Relaxed crystal structures

WRh2 (Cmcm), relaxed in PBEsol:
{"group": "Cmcm", "cell": {"a": 8.186, "b": 4.783, "c": 4.319}, "sites": [["W", "4c", 0, 0.324, 0.25], ["Rh", "8g", 0.3308, 0.3358, 0.25]]}

WRu2 (Pnma), relaxed in r2SCAN:
{"group": "Pnma", "cell": {"a": 4.759, "b": 4.367, "c": 8.252}, "sites": [["W", "4c", 0.1616, 0.25, 0.1601], ["Ru", "4c", 0.1701, 0.25, 0.8288], ["Ru", "4c", 0.1595, 0.25, 0.4988]]}

WCo2 (I4/mmm), relaxed in r2SCAN:
{"group": "I4/mmm", "cell": {"a": 3.079, "c": 7.847}, "sites": [["W", "2a", 0, 0, 0], ["Co", "4e", 0, 0, 0.3321]]}

WCo2 (Cmcm), no spin, relaxed in r2SCAN:
{"group": "Cmcm", "cell": {"a": 7.735, "b": 4.494, "c": 4.091}, "sites": [["W", "4c", 0, 0.3051, 0.25], ["Co", "8g", 0.3236, 0.3368, 0.25]]}

WRh2 (P21/m), relaxed in r2SCAN:
{"group": "P2_1/m", "cell": {"a": 5.493, "b": 4.375, "c": 8.183, "beta": 119.68}, "sites": [["W", "2e", 0.1672, 0.25, 0.2207], ["W", "2e", 0.1716, 0.25, 0.5597], ["Rh", "2e", 0.1664, 0.25, 0.8896], ["Rh", "2e", 0.67, 0.25, 0.2221], ["Rh", "2e", 0.6684, 0.25, 0.5555], ["Rh", "2e", 0.6618, 0.25, 0.8878]]}
